Relaxed surfaces of Y3GaN (Pm-3m)

Miller indices refer to the conventional cell with roughly a = 4.7 Å. A slab's termination, or an adsorbate's site, needn't be the most stable one. Unless it was free, the lattice is the bulk crystal's, which may come from another functional.

A (221) slab (14 Ga, 14 N and 42 Y atoms), relaxed in r2SCAN+rVV10 with the first 24 atoms held:
70
Lattice="10.5607 0 0 -4.2243 12.6728 0 0 0 26.32" pbc="T T F"
Y 7.392 2.464 11.586
Ga 6.336 5.632 11.586
Y 5.28 8.801 11.586
Ga 4.224 11.969 11.586
Y 5.28 0 12.373
N -1.056 3.168 12.373
Y 4.224 3.168 12.373
Y 3.168 6.336 12.373
N -3.168 9.505 12.373
Y 2.112 9.505 12.373
Ga 2.112 0.704 13.16
Y 1.056 3.872 13.16
Ga 0 7.04 13.16
Y -1.056 10.209 13.16
Y 9.505 1.408 13.947
N 3.168 4.576 13.947
Y 8.449 4.576 13.947
Y 7.392 7.744 13.947
N 1.056 10.913 13.947
Y 6.336 10.913 13.947
Ga 6.336 2.112 14.734
Y 5.28 5.28 14.734
Ga 4.224 8.449 14.734
Y 3.168 11.617 14.734
N 3.482 11.65 8.013
Y 0.881 2.661 8.072
Y -1.232 8.973 8.063
Y 5.501 12.182 8.096
Y 7.611 5.949 8.346
Ga 8.45 2.824 8.7
Ga 6.38 8.99 8.714
Y 6.499 0.408 8.992
Y 3.103 9.833 9.028
N 1.019 0.687 9.12
Y 4.255 6.73 9.127
N -1.124 6.951 9.137
Y 5.219 3.449 9.155
Y 3.159 0.936 9.904
Y 1.044 7.272 9.903
Ga 2.213 4.234 10.203
Ga 0.063 10.529 10.224
Y -3.069 11.135 10.623
Y -0.936 4.818 10.675
N 5.269 1.782 10.773
N 3.189 8.023 10.775
Y -0.07 1.548 10.921
Y -2.116 7.926 10.976
Y 1.151 9.012 15.34
Y 3.365 2.697 15.407
N 7.391 6.009 15.545
N 5.306 12.248 15.547
Y 2.079 5.822 15.647
Y -0.001 12.16 15.692
Ga -0.062 3.467 16.097
Ga -2.169 9.796 16.116
Y 1.145 0.289 16.404
Y -0.984 6.572 16.432
N 3.009 1.349 17.202
Y 6.431 7.372 17.168
N 0.943 7.641 17.183
Y 5.238 10.581 17.192
Y 8.514 1.079 17.287
Y 7.215 4.167 17.335
Ga 4.22 4.944 17.615
Ga 2.171 11.104 17.612
Y 3.012 7.945 17.963
Y 5.188 1.497 18.237
N 7.117 2.296 18.31
Y 1.932 3.018 18.253
Y -0.183 9.32 18.253

A (211) slab (6 Ga, 6 N and 18 Y atoms), relaxed in r2SCAN+rVV10 with the first 12 atoms held:
30
Lattice="6.6791 0 0 0 8.1803 0 0 0 26.8686" pbc="T T F"
Y 1.67 2.727 11.506
Y 5.009 2.727 11.506
N 0 1.363 12.47
Ga 0 5.454 12.47
Y 3.34 5.454 12.47
Y 1.67 0 13.434
Y 5.009 0 13.434
Y 0 2.727 14.398
Ga 3.34 2.727 14.398
N 3.34 6.817 14.398
Y 1.67 5.454 15.362
Y 5.009 5.454 15.362
Y 6.677 0.164 7.276
Y 3.339 2.355 8.668
N 0 6.831 8.689
Ga 0 2.694 8.897
Y 1.674 5.418 9.325
Y 5.007 5.417 9.325
N 3.34 4.019 10.395
Y 0.001 8.128 10.565
Ga 3.339 8.171 10.75
Ga 0 0.009 16.119
Y 3.341 0.052 16.304
N 0.001 4.161 16.474
Y 1.667 2.763 17.543
Y 5.013 2.762 17.544
Ga 3.34 5.486 17.971
N 3.34 1.349 18.18
Y 0 5.825 18.2
Y 3.337 8.016 19.593

A (311) slab (16 Ga, 16 N and 48 Y atoms), relaxed in r2SCAN+rVV10:
80
Lattice="11.5686 0 0 -3.8562 12.7896 0 0 0 26.692" pbc="T T F"
N 5.647 12.162 7.991
Y 5.003 10.222 8.438
Y 7.913 0.653 8.452
Y 0.577 3.694 8.492
Y -1.293 10.049 8.487
Y 6.889 3.771 8.587
Y 5.887 7.052 8.585
Ga 2.102 0.622 8.777
Ga 0.104 7.014 8.795
N 5.891 1.856 9.161
N 4 8.1 9.162
Y 3.789 2.875 9.495
Y 2.81 6.098 9.511
Y 1.897 9.257 9.518
Y 0.931 12.512 9.495
Y 7.12 12.596 9.478
Y 9.022 6.219 9.622
Ga 9.581 2.936 9.925
Ga 7.685 9.246 9.913
N 1.892 4.063 10.392
N -0.007 10.458 10.384
Ga 5.828 5.246 11.174
Ga 3.836 11.62 11.181
Y 6.515 1.919 11.352
Y 1.046 2.049 11.371
Y 0.082 5.268 11.398
Y 4.565 8.4 11.351
Y -0.868 8.451 11.387
Y -1.833 11.675 11.359
N -3.845 12.788 11.947
N 9.628 6.395 11.952
Y 9.56 1.107 12.419
Y 6.664 10.747 12.414
Y 8.585 4.348 12.472
Y 3.121 4.418 12.474
Y 7.629 7.517 12.47
Y 1.193 10.835 12.479
Ga 3.856 1.165 12.658
Ga 1.929 7.556 12.652
N 7.719 2.304 13.347
N 5.778 8.742 13.345
Ga -0.001 3.489 14.04
Ga -1.928 9.88 14.034
Y 0.736 0.21 14.213
Y 5.867 3.529 14.222
Y -1.193 6.627 14.218
Y 4.912 6.697 14.22
Y 6.833 0.299 14.278
Y 3.937 9.938 14.273
N 3.868 4.65 14.74
N 1.917 11.047 14.745
Y 2.796 2.595 15.305
Y 8.932 2.646 15.341
Y 1.846 5.778 15.294
Y 0.882 8.997 15.321
Y 6.982 9.127 15.34
Y -0.095 12.16 15.333
Ga 7.669 5.799 15.518
Ga 5.805 12.215 15.511
N 1.935 0.588 16.308
N 0.036 6.982 16.3
Ga 5.812 1.799 16.778
Ga 3.915 8.11 16.767
Y 4.475 4.826 17.07
Y 0.031 1.788 17.174
Y -0.882 4.947 17.181
Y -1.861 8.17 17.197
Y 2.52 11.239 17.214
Y -2.86 11.323 17.197
N 9.497 2.946 17.53
N 7.606 9.19 17.531
Ga 1.824 4.032 17.897
Ga -0.174 10.424 17.915
Y 7.61 3.993 18.107
Y 6.608 7.275 18.105
Y 3.221 0.997 18.205
Y 1.351 7.352 18.2
Y 5.584 10.392 18.24
Y 8.494 0.823 18.254
N 3.994 11.673 18.701

A (311) slab (8 Ga, 8 N and 24 Y atoms), relaxed in r2SCAN+rVV10 with the first 15 atoms held:
40
Lattice="6.6791 0 0 3.3396 11.0761 0 0 0 25.98" pbc="T T F"
Y 1.67 1.51 11.21
Y 5.009 1.51 11.21
Ga 3.34 7.048 11.21
Y 6.679 7.048 11.21
N 0 0 11.922
Y 3.34 4.028 12.634
Ga 6.679 4.028 12.634
Y 5.009 9.566 12.634
Y 8.349 9.566 12.634
N 6.679 8.055 13.346
Ga 3.34 1.007 14.058
Y 6.679 1.007 14.058
Y 5.009 6.545 14.058
Y 8.349 6.545 14.058
N 3.34 5.035 14.77
N 3.34 8.836 7.958
Y 5.017 7.638 8.299
Y 8.342 7.638 8.299
Y 3.34 1.77 8.406
Ga 6.679 2.156 8.786
N 6.679 6.115 9.159
Y 3.34 10.278 9.541
Y 1.634 4.522 9.645
Y 5.045 4.522 9.645
Ga 6.679 10.036 9.956
N 3.34 2.989 10.365
Y 1.675 3.468 15.413
Y 5.004 3.468 15.413
Y 6.679 9.134 15.429
Ga 3.34 9.035 15.543
N 6.679 2.032 16.307
Ga 6.679 6.102 16.747
Y 3.34 5.785 17.014
Y 1.688 0.532 17.101
Y 4.992 0.532 17.101
N 6.679 9.893 17.589
Ga 3.34 2.927 17.911
Y 6.679 3.354 18.249
Y 5.059 8.448 18.262
Y 8.299 8.448 18.262

A (221) slab (14 Ga, 14 N and 42 Y atoms), relaxed in r2SCAN+rVV10:
70
Lattice="6.6791 0 0 0 20.0374 0 0 0 26.32" pbc="T T F"
Y 3.34 0.337 7.506
Ga 0 19.917 8
Y 1.621 17.337 8.293
Y 5.058 17.337 8.293
N 3.34 2.185 8.579
Y 1.704 7.339 8.584
Y 4.975 7.339 8.584
N 0 12.234 8.795
Y 3.34 4.45 8.911
Y 0 14.337 9.037
Ga 0 4.709 9.424
Ga 3.34 14.596 9.362
Y 1.678 11.384 9.707
Y 5.001 11.384 9.707
N 0 16.744 9.923
Y 1.63 1.783 9.972
Y 5.049 1.783 9.972
N 3.34 6.646 10.053
Ga 3.34 18.94 10.775
Y 0 18.955 10.774
Ga 0 8.801 10.915
Y 3.34 8.775 11.084
Y 1.661 16.133 11.463
Y 5.018 16.133 11.463
N 0 1.145 11.62
Y 1.676 6.019 11.65
Y 5.003 6.019 11.65
N 3.34 11.068 11.56
Y 3.34 13.343 12.176
Ga 0 13.414 12.33
Ga 3.34 3.339 12.419
Y 0 3.327 12.503
N 3.34 15.587 13.066
Y 1.67 0.557 13.16
Y 5.009 0.557 13.16
Y 1.67 10.575 13.16
Y 5.009 10.575 13.16
N 0 5.563 13.254
Y 3.34 17.824 13.817
Ga 0 17.812 13.902
Ga 3.34 7.736 13.99
Y 0 7.807 14.144
Y 1.664 15.131 14.67
Y 5.015 15.131 14.67
N 3.34 20.005 14.701
N 0 10.083 14.76
Y 1.679 5.018 14.857
Y 5 5.018 14.857
Y 0 12.376 15.236
Ga 3.34 12.349 15.405
Ga 0 2.21 15.545
Y 3.34 2.195 15.546
N 0 14.504 16.267
Y 1.71 19.368 16.348
Y 4.969 19.368 16.348
N 3.34 4.406 16.398
Y 1.661 9.767 16.613
Y 5.018 9.767 16.613
Ga 3.34 16.441 16.896
Ga 0 6.554 16.958
Y 3.34 6.814 17.284
Y 0 16.7 17.409
N 3.34 8.917 17.525
Y 1.635 13.812 17.736
Y 5.044 13.812 17.736
N 0 18.965 17.741
Y 1.719 3.813 18.027
Y 4.96 3.813 18.027
Ga 3.34 1.233 18.32
Y 0 0.776 18.814

A (211) slab (6 Ga, 6 N and 18 Y atoms), relaxed in r2SCAN+rVV10 with the first 10 atoms held:
30
Lattice="6.6791 0 0 0 8.1803 0 0 0 25.9046" pbc="T T F"
Y 1.67 2.727 11.506
Y 5.009 2.727 11.506
N 0 1.363 12.47
Ga 0 5.454 12.47
Y 3.34 5.454 12.47
Y 1.67 0 13.434
Y 5.009 0 13.434
Y 0 2.727 14.398
Ga 3.34 2.727 14.398
N 3.34 6.817 14.398
Y 1.613 0.079 7.726
Y 5.066 0.079 7.726
Y 3.34 2.853 8.49
N 0 6.937 8.646
Ga 0 2.594 8.782
Y 1.635 5.45 9.514
Y 5.044 5.45 9.514
Ga 3.34 0.003 10.482
N 3.34 4.075 10.496
Y 0 8.132 10.625
Y 1.691 5.392 15.331
Y 4.988 5.392 15.331
Ga 0 8.17 16.097
N 0 4.158 16.402
Y 3.34 8.009 16.6
Y 1.678 2.677 17.521
Y 5.001 2.677 17.521
Ga 3.34 5.222 17.835
N 3.34 1.471 17.924
Y 0 5.724 18.108

A (221) slab (7 Ga, 7 N and 21 Y atoms), relaxed in r2SCAN+rVV10 with the first 15 atoms held:
35
Lattice="6.6791 0 0 3.3396 10.0187 0 0 0 25.5329" pbc="T T F"
Y 1.67 0.557 10.799
Y 5.009 0.557 10.799
N 6.679 5.566 10.799
Ga 3.34 7.792 11.586
Y 6.679 7.792 11.586
N 3.34 0 12.373
Y 1.67 5.009 12.373
Y 5.009 5.009 12.373
Y 3.34 2.226 13.16
Ga 6.679 2.226 13.16
N 3.34 4.453 13.947
Y 5.009 9.462 13.947
Y 8.349 9.462 13.947
Y 3.34 6.679 14.734
Ga 6.679 6.679 14.734
Y 1.632 1.834 7.731
Y 5.047 1.834 7.731
N 3.34 6.803 8.019
Y 3.34 8.911 8.185
Ga 6.679 9.26 8.58
Y 5.004 5.969 8.979
Y 8.355 5.969 8.979
N 6.679 1.204 9.224
Ga 3.34 3.319 10.075
Y 6.679 3.313 10.224
N 3.34 8.929 15.538
Y 1.712 3.859 15.6
Y 4.967 3.859 15.6
Ga 3.34 0.992 16.067
Y 6.679 1.179 16.521
N 6.679 3.438 16.983
Y 4.966 8.299 17.174
Y 8.392 8.299 17.174
Ga 3.34 5.761 17.536
Y 6.679 5.259 18.087
